Relaxed point defects in AuCuZnSnS4 (I-4)

Each is one defect in a periodic cell, named by the atoms that it adds and removes. Nearby atoms may have rearranged, and its site needn't be the most stable one. Unless it was free, the lattice is the bulk crystal's, which may come from another functional.

One Cu vacancy (Au6Cu5S24Sn6Zn6, charge -1), loosely relaxed in r2SCAN+rVV10:
47
Lattice="2.7542 -8.2627 -5.4947 2.7542 8.2627 -5.4947 8.2627 -2.7542 5.4947" pbc="T T T"
Cu 5.456 -2.695 -8.305
Sn 8.215 0.031 -8.217
S 6.634 1.356 -6.956
S 4.31 4.207 -6.953
S 6.697 -4.121 -6.923
S 4.193 -1.374 -6.869
S 9.759 -1.339 -6.893
Au 3.017 2.651 -5.671
Au 3.004 -3.172 -5.599
Au 8.311 -2.858 -5.567
Zn 5.522 -0.021 -5.491
Zn 5.449 5.552 -5.463
Zn 5.534 -5.489 -5.426
Zn 10.982 0 -5.419
S 6.919 -6.82 -4.101
S 9.66 -4.258 -4.055
S 6.904 -1.269 -4.094
S 9.598 1.324 -4.073
S 6.887 4.246 -4.141
S 4.087 6.845 -4.116
S 4.14 1.22 -4.044
S 4.175 -4.355 -3.926
S 12.367 -1.11 -3.93
Cu 8.207 -5.492 -2.765
Cu 2.703 -0.041 -2.752
Cu 8.225 0.043 -2.761
Sn 5.498 2.805 -2.764
Sn 5.501 -2.731 -2.736
Sn 11.004 -2.697 -2.726
Cu 8.203 5.479 -2.749
S 9.441 -6.886 -1.4
S 7.045 -4.059 -1.38
S 4 -1.356 -1.375
S 9.471 -1.341 -1.374
S 1.534 1.386 -1.374
S 7.005 1.451 -1.398
S 9.507 4.143 -1.38
Au 5.543 -5.635 -0.306
Au 5.707 -0.143 -0.059
Au 10.745 -10.716 -0.046
Zn 8.303 2.755 0.044
Zn 8.311 -2.741 0.068
S 9.688 -4.074 1.357
S 9.672 1.438 1.379
S 6.921 -1.529 1.494
Sn 8.28 -5.476 2.765
Sn 8.283 0.03 2.803

One Zn vacancy (Au6Cu6S24Sn6Zn5, charge -2), loosely relaxed in r2SCAN+rVV10:
47
Lattice="2.7542 -8.2627 -5.4947 2.7542 8.2627 -5.4947 8.2627 -2.7542 5.4947" pbc="T T T"
Au 5.564 -0.053 -10.897
Sn 8.208 0.079 -8.168
Cu 5.428 -2.712 -8.147
S 9.749 -1.373 -6.899
S 4.249 4.143 -6.886
S 6.8 -4.074 -6.811
S 6.547 1.15 -6.772
S 4.406 -1.186 -6.748
Au 2.987 2.54 -5.481
Zn 5.512 -5.435 -5.442
Zn 5.527 5.452 -5.422
Zn 10.905 -0.069 -5.349
Au 8.266 -2.498 -5.187
S 6.888 -6.809 -4.133
S 4.087 -4.188 -4.102
S 9.669 -4.238 -4.098
S 6.704 -1.093 -4.105
S 9.576 1.331 -4.085
S 6.922 4.15 -4.111
S 12.377 -1.258 -4.029
S 4.231 1.149 -4.012
S 4.165 6.725 -4.021
Cu 8.237 -5.504 -2.826
Sn 5.517 -2.688 -2.796
Cu 8.233 -0.032 -2.806
Cu 8.205 5.46 -2.76
Cu 2.873 -5.552 -2.712
Cu 2.711 0.045 -2.748
Sn 5.438 2.764 -2.738
Sn 11.061 -2.805 -2.642
S 9.362 -6.998 -1.395
S 7.099 -4.036 -1.408
S 3.943 -1.426 -1.374
S 9.499 -1.369 -1.39
S 7.04 1.441 -1.396
S 9.53 4.144 -1.384
S 1.49 1.417 -1.348
Au 5.415 -5.526 -0.825
Au 11.054 -5.526 -0.772
Au 5.602 -0.099 -0.17
Zn 8.301 2.759 0.029
Zn 8.334 -2.721 0.102
S 9.699 -4.06 1.405
S 9.686 1.482 1.41
S 6.883 -1.503 1.452
Sn 8.268 -5.503 2.739
Sn 8.279 0.018 2.765

One Zn vacancy (Au6Cu6S24Sn6Zn5, charge -1, atomic moments summing to 0.8 μB), loosely relaxed in r2SCAN+rVV10:
47
Lattice="2.7542 -8.2627 -5.4947 2.7542 8.2627 -5.4947 8.2627 -2.7542 5.4947" pbc="T T T"
Au 5.582 0.051 -10.839
Sn 8.194 0.068 -8.19
Cu 5.444 -2.713 -8.125
S 9.74 -1.386 -6.928
S 4.225 4.11 -6.893
S 6.809 -4.084 -6.828
S 4.407 -1.187 -6.76
S 6.558 1.148 -6.777
Zn 5.511 -5.435 -5.463
Zn 10.886 -0.068 -5.382
Zn 5.511 5.44 -5.449
Au 8.346 -2.462 -5.154
Au 2.922 2.77 -5.2
S 6.877 -6.806 -4.138
S 9.661 -4.256 -4.105
S 4.077 -4.207 -4.103
S 6.709 -1.109 -4.112
S 9.559 1.317 -4.102
S 6.911 4.146 -4.125
S 12.362 -1.245 -4.045
S 4.197 1.141 -4.037
S 4.148 6.721 -4.047
Cu 8.235 -5.514 -2.817
Sn 5.512 -2.708 -2.8
Cu 8.241 -0.065 -2.792
Cu 8.207 5.439 -2.768
Cu 2.854 -5.547 -2.69
Sn 11.054 -2.805 -2.654
Cu 2.724 0.003 -2.743
Sn 5.45 2.752 -2.749
S 9.374 -7.011 -1.411
S 7.103 -4.044 -1.425
S 3.964 -1.432 -1.366
S 9.553 -1.353 -1.362
S 1.514 1.4 -1.386
S 7.031 1.409 -1.411
S 9.574 4.158 -1.392
Au 5.428 -5.53 -0.809
Au 11.057 -5.528 -0.769
Au 5.594 -0.075 -0.079
Zn 8.285 2.787 -0.049
Zn 8.368 -2.741 0.074
S 9.707 -4.102 1.389
S 6.896 -1.539 1.428
S 9.647 1.543 1.42
Sn 8.257 -5.526 2.718
Sn 8.262 -0.009 2.751

One Au vacancy (Au5Cu6S24Sn6Zn6, charge -1), relaxed in r2SCAN+rVV10:
47
Lattice="2.7542 -8.2627 -5.4947 2.7542 8.2627 -5.4947 8.2627 -2.7542 5.4947" pbc="T T T"
Cu 5.554 -2.713 -8.317
Sn 8.226 -0.04 -8.28
Cu 5.444 2.701 -8.321
S 6.708 -4.152 -6.902
S 4.262 -1.355 -6.91
S 9.786 -1.345 -6.914
S 6.739 1.362 -6.913
S 4.295 4.14 -6.91
Au 8.302 -2.786 -5.569
Zn 5.452 -5.573 -5.526
Zn 5.5 0.009 -5.483
Au 2.775 2.745 -5.537
Zn 11.066 -0.027 -5.437
Zn 5.466 5.537 -5.423
S 12.478 -1.384 -4.211
S 4.048 6.879 -4.197
S 6.868 -6.77 -4.094
S 4.136 -4.274 -4.078
S 9.652 -4.261 -4.078
S 6.889 -1.265 -4.1
S 9.668 1.265 -4.067
S 6.903 4.267 -4.064
S 4.121 1.241 -4.049
Cu 8.24 -5.51 -2.775
Sn 11.057 -2.714 -2.797
Cu 8.249 0.008 -2.766
Sn 5.492 -2.748 -2.744
Cu 2.655 0.066 -2.694
Sn 5.508 2.769 -2.733
Sn 10.996 2.792 -2.676
Cu 8.334 5.449 -2.697
S 9.48 -6.905 -1.414
S 7.019 -4.108 -1.404
S 3.963 -1.395 -1.406
S 9.512 -1.393 -1.419
S 7.03 1.415 -1.387
S 1.352 1.295 -1.274
S 9.645 4.211 -1.266
Au 11.038 -5.555 -0.057
Au 5.515 -5.543 -0.044
Zn 8.283 -2.755 0.017
Au 5.512 -0.045 -0.044
Zn 8.318 2.808 -0.013
S 9.648 -4.03 1.411
S 6.902 -1.503 1.411
S 9.636 1.485 1.425
Sn 8.288 -0.029 2.797

One Sn vacancy (Au6Cu6S24Sn5Zn6, charge -4), loosely relaxed in r2SCAN+rVV10:
47
Lattice="2.7542 -8.2627 -5.4947 2.7542 8.2627 -5.4947 8.2627 -2.7542 5.4947" pbc="T T T"
Cu 5.569 -2.887 -8.162
Sn 8.234 0.033 -8.165
Cu 5.462 2.737 -8.061
S 6.72 -4.354 -6.899
S 4.327 -1.409 -6.875
S 9.93 -1.262 -6.897
S 6.842 1.398 -6.76
S 4.097 4.087 -6.765
Au 8.247 -2.746 -6.323
Au 2.781 -2.646 -5.398
Zn 11.114 0.036 -5.357
Zn 5.481 0.063 -5.362
Zn 5.525 -5.32 -5.301
Zn 5.446 5.314 -5.246
S 6.949 -1.356 -4.176
S 9.665 1.367 -4.187
S 6.866 -6.848 -4.115
S 9.671 -4.265 -4.112
S 12.447 -1.309 -4.017
S 4.066 6.793 -4.007
S 4.093 -4.195 -3.876
S 4.363 1.359 -3.887
S 6.644 4.095 -3.805
Cu 8.173 0.164 -2.958
Cu 8.314 -5.624 -2.85
Cu 2.794 0.16 -2.788
Sn 11.038 -2.836 -2.707
Sn 11.007 2.728 -2.688
Sn 5.493 -2.554 -2.631
S 9.384 -1.373 -1.607
S 7.133 -4.083 -1.523
S 7.072 1.453 -1.481
S 9.581 -6.877 -1.359
S 9.416 4.06 -1.393
S 3.663 -1.469 -1.336
S 1.53 1.48 -1.288
Au 5.428 -0.025 -0.881
Zn 8.255 -2.678 0.031
Au 10.989 -1.081 0.036
Au 5.506 -4.413 0.079
Zn 8.235 2.56 0.069
S 6.902 -1.428 1.444
S 9.739 1.431 1.415
S 9.592 -3.949 1.482
Cu 5.475 -2.809 2.583
Sn 8.331 0.02 2.756
Au 8.384 -2.947 5.199

One Sn vacancy (Au6Cu6S24Sn5Zn6, charge -3, atomic moments summing to 0.8 μB), loosely relaxed in r2SCAN+rVV10:
47
Lattice="2.7542 -8.2627 -5.4947 2.7542 8.2627 -5.4947 8.2627 -2.7542 5.4947" pbc="T T T"
Sn 8.244 0.043 -8.185
Cu 5.51 -2.886 -8.145
Cu 5.475 2.746 -8.085
S 6.708 -4.306 -6.899
S 4.302 -1.396 -6.882
S 9.912 -1.267 -6.901
S 6.836 1.399 -6.774
S 4.119 4.076 -6.766
Au 8.155 -2.656 -6.205
Zn 5.523 -5.397 -5.357
Au 2.772 -2.631 -5.351
Zn 5.474 0.084 -5.39
Au 2.755 1.713 -5.436
Zn 5.487 5.293 -5.269
S 6.96 -1.32 -4.185
S 9.668 1.367 -4.195
S 6.892 -6.862 -4.145
S 9.634 -4.252 -4.138
S 12.464 -1.309 -4.038
S 4.094 6.749 -3.993
S 4.104 -4.218 -3.934
S 4.381 1.36 -3.866
S 6.627 4.089 -3.738
Cu 8.227 0.135 -2.907
Cu 8.298 -5.616 -2.843
Sn 11.028 -2.827 -2.76
Cu 2.801 0.168 -2.777
Sn 5.497 -2.594 -2.682
Sn 11.015 2.723 -2.688
S 9.398 -1.378 -1.57
S 7.094 -4.101 -1.493
S 7.075 1.446 -1.493
S 9.572 -6.863 -1.361
S 3.702 -1.487 -1.355
S 9.439 4.088 -1.394
S 1.491 1.457 -1.328
Au 5.497 -0.077 -0.844
Au 0.149 -0.22 -0.194
Zn 8.239 -2.688 0.031
Zn 8.23 2.61 0.042
Zn 8.358 -8.226 0.118
Au 5.484 -4.429 0.14
S 6.871 -1.41 1.413
S 9.733 1.43 1.368
S 9.589 -3.938 1.489
Cu 5.502 -2.82 2.584
Sn 8.306 0.043 2.736

One interstitial S atom (Au6Cu6S25Sn6Zn6, charge -2), loosely relaxed in r2SCAN+rVV10:
49
Lattice="2.7542 -8.2627 -5.4947 2.7542 8.2627 -5.4947 8.2627 -2.7542 5.4947" pbc="T T T"
Cu 5.536 -2.831 -8.079
Cu 5.523 2.783 -8.123
Sn 7.998 0.047 -8.043
S 4.357 -1.241 -6.865
S 4.241 4.303 -6.922
S 9.72 -1.252 -6.85
S 6.814 -4.156 -6.729
S 6.688 1.491 -6.612
Au 8.741 -3.127 -5.597
Au 3.083 -2.664 -5.488
Zn 5.38 -5.487 -5.399
Zn 5.338 5.704 -5.42
Zn 5.511 0.005 -5.287
S 6.896 -1.462 -4.208
S 9.669 1.308 -4.235
S 12.502 -1.188 -4.061
S 3.997 1.26 -4.1
S 6.668 4.407 -4.087
S 3.942 6.817 -3.964
S 6.499 -6.758 -3.885
S 4.111 -4.211 -3.937
S 9.911 -4.165 -3.843
Cu 8.274 -0.136 -3.052
Cu 8.431 -5.795 -2.781
Cu 2.57 0.098 -2.779
Sn 5.402 2.729 -2.761
Sn 10.894 2.822 -2.778
Sn 5.58 -2.763 -2.611
Sn 11.111 -2.499 -2.601
Cu 8.071 5.432 -2.604
S 7.357 1.672 -2.077
S 7.228 -4.266 -1.533
S 3.821 -1.377 -1.512
S 9.344 -1.319 -1.371
S 1.467 1.523 -1.426
S 9.417 4.074 -1.269
S 9.726 -6.92 -1.249
Au 5.36 -0.203 -0.324
Au 11.105 -0.038 -0.35
Zn 8.37 -8.225 0.025
Au 5.504 -4.872 -0.031
Zn 8.283 -2.881 0.014
Zn 8.317 2.524 0.1
S 6.624 1.228 0.945
S 9.688 -4.103 1.39
S 9.88 1.416 1.491
S 6.964 -1.961 1.609
Sn 8.134 0.002 2.516
Au 8.392 -2.831 5.154

One interstitial S atom (Au6Cu6S25Sn6Zn6, charge -1, atomic moments summing to 0.8 μB), loosely relaxed in r2SCAN+rVV10:
49
Lattice="2.7542 -8.2627 -5.4947 2.7542 8.2627 -5.4947 8.2627 -2.7542 5.4947" pbc="T T T"
Cu 5.591 -2.678 -8.079
Sn 8.139 0.044 -8.077
S 4.335 -1.181 -6.853
S 4.32 4.267 -6.89
S 6.737 -4.184 -6.781
S 9.591 -1.352 -6.724
S 6.698 1.451 -6.719
Au 3.013 -2.78 -5.749
Zn 11.022 -0.029 -5.462
Zn 5.335 -5.554 -5.441
Au 8.456 -3.715 -5.311
Zn 5.554 0.012 -5.295
S 6.936 -1.487 -4.269
S 3.945 1.225 -4.175
S 9.636 1.305 -4.172
S 12.529 -1.155 -4.11
S 6.751 4.365 -4.057
S 6.606 -6.8 -4.014
S 4.097 -4.176 -4.039
S 4.062 6.837 -4.014
S 10.095 -3.99 -3.718
Cu 8.245 -0.112 -3.095
Sn 5.312 2.753 -2.887
Cu 8.444 -5.588 -2.843
Cu 2.613 0.039 -2.753
Cu 2.814 -5.451 -2.701
Sn 5.573 -2.764 -2.735
Sn 10.941 2.767 -2.734
Cu 8.051 5.533 -2.566
Sn 11.168 -2.226 -2.429
S 7.011 1.405 -1.988
S 7.124 -4.211 -1.496
S 4.004 -1.326 -1.456
S 1.38 1.448 -1.448
S 9.559 -6.915 -1.27
S 9.156 -1.285 -1.304
S 9.365 4.043 -1.345
Au 11.035 -0.063 -0.515
Au 5.695 -0.123 -0.345
Au 5.418 -5.111 -0.07
Zn 8.193 -2.902 0.117
Zn 2.728 -2.569 0.056
Zn 8.62 2.751 0.385
S 6.813 1.477 0.985
S 9.654 -4.108 1.415
S 6.776 -1.771 1.515
S 10.071 1.369 1.543
Sn 8.155 0.068 2.554
Au 8.318 -2.902 5.26

One interstitial Cu atom (Au6Cu7S24Sn6Zn6, charge +1), loosely relaxed in r2SCAN+rVV10:
49
Lattice="2.7542 -8.2627 -5.4947 2.7542 8.2627 -5.4947 8.2627 -2.7542 5.4947" pbc="T T T"
Cu 5.458 -2.662 -8.274
Cu 5.44 2.809 -8.252
Sn 8.237 0.022 -8.204
S 6.73 -4 -6.892
S 9.783 -1.315 -6.895
S 4.279 -1.249 -6.906
S 6.726 1.439 -6.907
S 4.203 4.166 -6.883
Au 2.924 -2.868 -5.727
Au 2.938 2.54 -5.575
Zn 5.448 -5.345 -5.523
Au 8.273 -2.687 -5.476
Zn 5.517 0.088 -5.468
Zn 5.469 5.465 -5.456
Zn 11.006 0.036 -5.438
S 6.903 4.189 -4.163
S 4.082 -4.194 -4.051
S 9.695 -4.154 -4.082
S 6.88 -1.184 -4.075
S 12.447 -1.229 -4.147
S 4.143 6.789 -4.08
S 6.723 -6.545 -3.982
S 4.155 1.251 -3.985
S 9.63 1.251 -3.992
Cu 8.306 -5.41 -2.817
Sn 5.508 -2.708 -2.767
Cu 2.63 0.095 -2.756
Cu 8.126 5.52 -2.792
Sn 11.04 -2.622 -2.744
Cu 8.193 0.021 -2.688
Sn 5.472 2.871 -2.73
S 3.857 -1.382 -1.459
S 9.412 -6.804 -1.397
S 7.039 -4.038 -1.406
S 9.471 -1.328 -1.382
S 1.495 1.527 -1.399
S 7.028 1.526 -1.365
S 9.497 4.217 -1.423
Au 5.78 -5.706 -0.178
Au 0.177 -0.08 -0.131
Zn 8.378 -2.786 0.023
Zn 8.353 2.877 0.042
Au 5.46 -1.222 0.18
Cu 5.62 1.304 0.24
S 9.716 1.547 1.348
S 9.738 -4.065 1.382
S 7.144 -1.611 1.655
Sn 8.263 -5.431 2.758
Sn 8.303 0.228 2.795

One interstitial Zn atom (Au6Cu6S24Sn6Zn7, charge +2), loosely relaxed in r2SCAN+rVV10:
49
Lattice="2.7542 -8.2627 -5.4947 2.7542 8.2627 -5.4947 8.2627 -2.7542 5.4947" pbc="T T T"
Cu 5.497 -2.774 -8.335
Sn 7.94 0.004 -8.2
S 6.795 -4.062 -6.951
S 9.69 -1.273 -6.977
S 4.31 -1.409 -6.939
S 4.248 4.179 -6.922
S 6.608 1.458 -6.849
Au 3.001 2.444 -5.716
Zn 5.518 -5.365 -5.577
Zn 5.473 -0.024 -5.475
Zn 5.494 5.503 -5.488
Zn 11.012 -0.009 -5.428
Au 8.166 2.709 -5.434
Au 8.052 -3.09 -5.133
Au 3.004 -2.345 -5.148
S 4.045 6.766 -4.193
S 9.752 -4.323 -4.069
S 4.132 -4.248 -4.113
S 12.417 -1.275 -4.127
S 6.913 -1.229 -4.1
S 9.633 1.265 -4.107
S 6.876 4.292 -4.092
S 4.161 1.217 -4.026
S 6.719 -6.667 -3.916
Zn 8.281 -8.275 -2.991
Cu 2.683 -5.454 -2.816
Sn 5.56 -2.773 -2.763
Cu 8.238 0.056 -2.774
Sn 10.985 2.77 -2.75
Cu 8.353 -5.442 -2.676
Sn 11.055 -2.738 -2.734
Cu 2.82 -0.088 -2.723
Sn 5.547 2.768 -2.747
S 9.608 -7.019 -1.466
S 9.476 -1.37 -1.472
S 6.977 -4.183 -1.372
S 4.062 -1.445 -1.368
S 6.988 1.347 -1.365
S 9.428 4.094 -1.427
S 1.652 1.319 -1.331
Zn 8.271 -2.777 -0.129
Au 5.101 0.371 -0.131
Zn 8.32 2.671 0.013
S 9.796 1.418 1.283
S 9.555 -3.912 1.434
S 7.035 -1.483 1.459
Cu 5.509 -2.748 2.707
Sn 8.575 -0.04 2.738
Au 8.187 -2.747 5.289

One interstitial Au atom (Au7Cu6S24Sn6Zn6, charge +1), loosely relaxed in r2SCAN+rVV10:
49
Lattice="2.7542 -8.2627 -5.4947 2.7542 8.2627 -5.4947 8.2627 -2.7542 5.4947" pbc="T T T"
Sn 8.256 -0.022 -8.16
Cu 5.724 -2.665 -8.142
Cu 5.526 2.812 -8.111
S 6.844 -4.112 -6.79
S 4.383 -1.366 -6.814
S 9.786 -1.382 -6.848
S 6.794 1.384 -6.835
S 4.139 4.03 -6.787
Au 2.955 -3.013 -5.712
Zn 5.473 -5.433 -5.464
Zn 5.527 0.085 -5.412
Zn 5.378 5.405 -5.416
Au 8.171 -2.647 -5.346
S 9.718 1.322 -4.168
S 9.761 -4.184 -4.137
S 4.1 1.339 -4.123
S 4.119 6.852 -4.108
S 4.15 -4.252 -3.997
S 12.47 -1.158 -4.034
S 6.903 -1.141 -3.985
S 6.839 4.271 -4.032
S 6.84 -6.615 -3.922
Cu 8.467 -5.468 -2.789
Sn 11.211 -2.799 -2.759
Cu 2.801 -0.005 -2.843
Cu 8.495 -0.028 -2.819
Sn 5.652 -2.809 -2.726
Sn 5.456 2.745 -2.717
Cu 8.201 5.489 -2.699
S 3.821 -1.649 -1.555
S 7.347 1.623 -1.592
S 9.547 -6.951 -1.464
S 9.557 -1.558 -1.47
S 1.635 1.417 -1.457
S 9.681 4.207 -1.456
S 7.129 -4.215 -1.406
Au 10.963 -10.712 -0.109
Au 4.233 0.02 -0.063
Au 6.959 -0.044 -0.072
Zn 8.308 -8.262 0.004
Au 5.437 -5.329 -0.01
Zn 8.4 -2.935 0.036
Au 10.361 0.046 -0.001
Zn 8.476 2.918 0.017
S 9.798 -4.155 1.358
S 7.038 -1.716 1.527
S 9.767 1.695 1.555
Sn 8.368 -5.539 2.736
Sn 8.38 0.015 2.712

One interstitial Sn atom (Au6Cu6S24Sn7Zn6, charge +2), loosely relaxed in r2SCAN+rVV10:
49
Lattice="2.7542 -8.2627 -5.4947 2.7542 8.2627 -5.4947 8.2627 -2.7542 5.4947" pbc="T T T"
Cu 5.545 -2.579 -8.374
Sn 8.21 0.018 -8.131
S 6.661 -4.018 -6.952
S 4.36 -1.284 -6.887
S 6.649 1.45 -6.944
S 4.174 4.173 -6.866
S 9.602 -1.419 -6.789
Au 2.887 2.343 -5.654
Zn 5.31 -5.339 -5.561
Au 13.71 -2.717 -5.473
Zn 5.456 5.524 -5.526
Au 8.309 -3.548 -5.371
Zn 10.852 -0.083 -5.378
Zn 5.626 0.034 -5.419
S 4.012 -4.046 -4.154
S 7.002 -1.321 -4.181
S 6.891 4.28 -4.186
S 4.186 6.895 -4.164
S 12.443 -1.127 -4.09
S 4.206 1.239 -4.024
S 9.604 1.306 -4.018
S 6.574 -6.429 -3.934
S 9.951 -4.232 -3.913
Cu 2.743 -5.303 -2.787
Sn 5.49 -2.657 -2.849
Cu 2.623 0.135 -2.803
Cu 8.144 0.053 -2.815
Sn 5.467 2.924 -2.808
Cu 8.182 -5.172 -2.686
Cu 8.087 5.589 -2.737
Sn 11.144 -2.503 -2.596
S 3.929 -1.302 -1.46
S 7.096 1.602 -1.543
S 9.569 4.248 -1.5
S 9.168 -6.916 -1.362
S 9.358 -1.317 -1.436
S 1.425 1.498 -1.425
S 6.895 -3.957 -1.311
Au 10.963 -5.577 -0.727
Au 5.602 -5.699 -0.145
Zn 8.59 2.867 -0.02
Zn 8.389 -2.783 0.07
Au 5.524 -1.329 0.221
Sn 6.176 1.197 0.85
S 9.822 -4.091 1.311
S 9.893 1.503 1.3
S 7.21 -1.689 1.762
Sn 8.324 -5.43 2.698
Sn 8.343 0.368 2.839

One interstitial Sn atom (Au6Cu6S24Sn7Zn6, charge +1, atomic moments summing to 0.8 μB), relaxed in r2SCAN+rVV10:
49
Lattice="2.7542 -8.2627 -5.4947 2.7542 8.2627 -5.4947 8.2627 -2.7542 5.4947" pbc="T T T"
Cu 5.604 -2.579 -8.373
Sn 8.235 0.051 -8.134
S 6.678 -4.017 -6.941
S 4.379 -1.305 -6.91
S 6.643 1.444 -6.934
S 4.217 4.169 -6.901
S 9.596 -1.409 -6.785
Au 2.888 2.344 -5.717
Zn 5.309 -5.356 -5.58
Au 8.361 2.538 -5.605
Zn 5.447 5.529 -5.518
Au 8.334 -3.539 -5.371
Zn 10.823 -0.052 -5.36
Zn 5.624 0.001 -5.422
S 4.01 -4.053 -4.184
S 6.99 -1.331 -4.158
S 6.86 4.273 -4.17
S 4.209 6.935 -4.165
S 12.425 -1.134 -4.101
S 4.195 1.218 -4.056
S 6.582 -6.42 -3.951
S 9.97 -4.234 -3.908
S 9.563 1.287 -3.948
Cu 2.764 -5.329 -2.82
Sn 5.466 -2.676 -2.844
Cu 8.095 0.035 -2.751
Cu 2.622 0.134 -2.823
Sn 5.454 2.889 -2.797
Cu 8.18 -5.183 -2.702
Cu 8.07 5.573 -2.733
Sn 11.145 -2.489 -2.563
S 3.912 -1.309 -1.477
S 1.447 1.493 -1.458
S 7.097 1.62 -1.499
S 9.563 4.268 -1.495
S 9.316 -1.354 -1.411
S 9.064 -6.825 -1.277
S 6.869 -3.991 -1.33
Au 10.943 -5.546 -0.762
Au 10.994 -10.937 -0.021
Zn 8.639 2.873 0.008
Zn 8.325 -2.825 0.086
Au 5.509 -1.33 0.21
Sn 6.215 1.153 0.916
S 10.056 1.55 1.189
S 9.802 -4.101 1.317
S 7.178 -1.72 1.753
Sn 8.309 -5.431 2.716
Sn 8.398 0.477 2.811

S in place of one Cu atom (Au6Cu5S25Sn6Zn6, charge +1), loosely relaxed in r2SCAN+rVV10:
48
Lattice="2.7542 -8.2627 -5.4947 2.7542 8.2627 -5.4947 8.2627 -2.7542 5.4947" pbc="T T T"
Cu 5.569 -2.793 -8.195
S 6.813 -4.305 -6.964
S 6.654 1.172 -7.027
S 4.336 -1.432 -6.824
S 9.773 -1.405 -6.812
S 3.855 4.136 -6.814
Au 7.817 -2.619 -5.693
Au 2.949 7.868 -5.657
Zn 5.628 -5.572 -5.384
Zn 5.685 -0.128 -5.412
Zn 10.962 0.049 -5.416
Zn 5.597 5.4 -5.393
Au 2.572 2.3 -4.993
S 4.41 -3.939 -4.434
S 9.573 1.406 -4.189
S 7.033 4.114 -4.17
S 7.026 -6.888 -4.144
S 9.642 -4.14 -4.082
S 12.348 -1.156 -3.952
S 4.318 1.107 -3.972
S 4.227 6.666 -4.034
S 7.082 -1.191 -3.94
S 2.126 -4.896 -2.943
Cu 8.346 -5.551 -2.834
Sn 5.638 -2.783 -2.762
Sn 10.778 2.916 -2.774
Cu 8.152 5.542 -2.797
Sn 5.628 -8.282 -2.73
Cu 8.461 0.148 -2.713
Sn 5.691 2.709 -2.737
Sn 11.024 -2.833 -2.573
Cu 2.77 0.062 -2.636
S 3.93 -1.573 -1.456
S 9.504 -6.926 -1.366
S 7.198 -4.069 -1.409
S 9.545 -1.335 -1.344
S 1.498 1.377 -1.272
S 7.147 1.377 -1.298
S 9.337 4.218 -1.323
Au 5.457 -5.515 -0.962
Au 5.578 -0.208 -0.454
Au 10.642 -5.159 -0.185
Zn 8.264 -2.628 0.118
Zn 8.248 2.777 0.191
S 9.607 -3.917 1.53
S 6.839 -1.447 1.452
S 9.663 1.481 1.497
Sn 8.274 -0.037 2.834

S in place of one Zn atom (Au6Cu6S25Sn6Zn5, charge +1, atomic moments summing to 0.8 μB), loosely relaxed in r2SCAN+rVV10:
48
Lattice="2.7542 -8.2627 -5.4947 2.7542 8.2627 -5.4947 8.2627 -2.7542 5.4947" pbc="T T T"
Au 5.595 0.026 -10.862
Cu 5.614 -2.873 -8.316
S 4.35 -1.409 -7.174
S 6.635 1.413 -7.229
S 9.71 -1.408 -7.001
S 4.31 4.078 -6.947
S 6.872 -4.023 -6.802
Au 8.309 2.074 -5.732
Zn 5.543 -5.451 -5.532
Zn 5.558 5.37 -5.442
Au 8.152 -2.127 -5.291
S 5.583 0.043 -4.755
S 4.096 -4.102 -4.308
S 6.909 -6.734 -4.171
S 9.518 -4.14 -4.226
S 12.34 -1.221 -4.202
S 6.982 4.073 -4.173
S 9.686 1.166 -4.057
S 4.184 6.684 -4.149
S 4.205 1.148 -3.745
S 6.86 -1.178 -3.59
Cu 2.764 -5.39 -3.022
Sn 5.491 -8.215 -2.85
Sn 11.045 -2.82 -2.866
Cu 8.285 -5.481 -2.833
Cu 8.215 5.407 -2.795
Sn 10.989 2.734 -2.695
Sn 5.39 -2.963 -2.625
Cu 2.64 -0.106 -2.642
Sn 5.625 2.86 -2.596
Cu 8.496 0.021 -2.495
S 9.518 -6.864 -1.444
S 6.985 -4.26 -1.369
S 1.51 1.414 -1.399
S 9.534 4.16 -1.373
S 9.594 -1.571 -1.328
S 3.98 -1.467 -1.339
S 7.066 1.388 -1.314
Au 10.942 -5.026 -0.301
Au 10.718 0.283 -0.318
Zn 8.235 -8.282 -0.144
Zn 8.183 -2.84 0.02
Au 5.494 -0.042 -0.017
Zn 8.249 2.833 0.044
S 9.609 -4.051 1.423
S 6.854 -1.55 1.405
S 9.619 1.495 1.416
Sn 8.223 -0.034 2.74

S in place of one Au atom (Au5Cu6S25Sn6Zn6, charge +1), loosely relaxed in r2SCAN+rVV10:
48
Lattice="2.7542 -8.2627 -5.4947 2.7542 8.2627 -5.4947 8.2627 -2.7542 5.4947" pbc="T T T"
Cu 5.448 -2.791 -8.293
Cu 5.385 2.734 -8.343
S 6.697 1.364 -7.009
S 6.705 -4.151 -6.916
S 4.281 -1.322 -6.944
S 9.73 -1.271 -6.93
S 4.328 4.2 -6.934
Au 8.349 -2.838 -5.689
Zn 5.516 -5.603 -5.56
Au 8.473 2.288 -5.624
Au 2.988 2.656 -5.645
Au 2.954 -2.795 -5.499
Zn 5.528 0.017 -5.486
S 13.041 -2.939 -4.914
S 12.115 -1.067 -4.157
S 6.913 -6.804 -4.143
S 4.183 -4.316 -4.102
S 6.927 -1.267 -4.141
S 4.187 1.28 -4.063
S 7.091 4.149 -4.085
S 4.265 6.544 -4.111
S 9.505 -4.223 -4.037
S 9.697 1.298 -3.87
Sn 5.462 -8.295 -2.885
Sn 5.521 -2.731 -2.793
Cu 2.704 0.089 -2.8
Cu 8.119 -5.479 -2.743
Sn 10.91 -2.759 -2.706
Cu 8.159 0.008 -2.709
Sn 5.548 2.817 -2.734
Cu 8.268 5.5 -2.666
S 9.556 -6.777 -1.465
S 3.985 -1.367 -1.482
S 9.461 -1.326 -1.362
S 1.43 1.301 -1.354
S 6.932 -4.103 -1.35
S 6.977 1.405 -1.345
S 9.387 4.323 -1.026
Zn 8.067 -7.939 -0.193
Zn 2.976 -2.838 0.007
Zn 8.251 -2.742 0.011
Au 5.543 -0.241 0.004
Zn 8.122 2.691 0.178
S 9.747 -3.981 1.3
S 9.65 1.428 1.352
S 6.921 -1.541 1.491
Sn 8.353 -5.287 2.825
Sn 8.314 -0.009 2.793
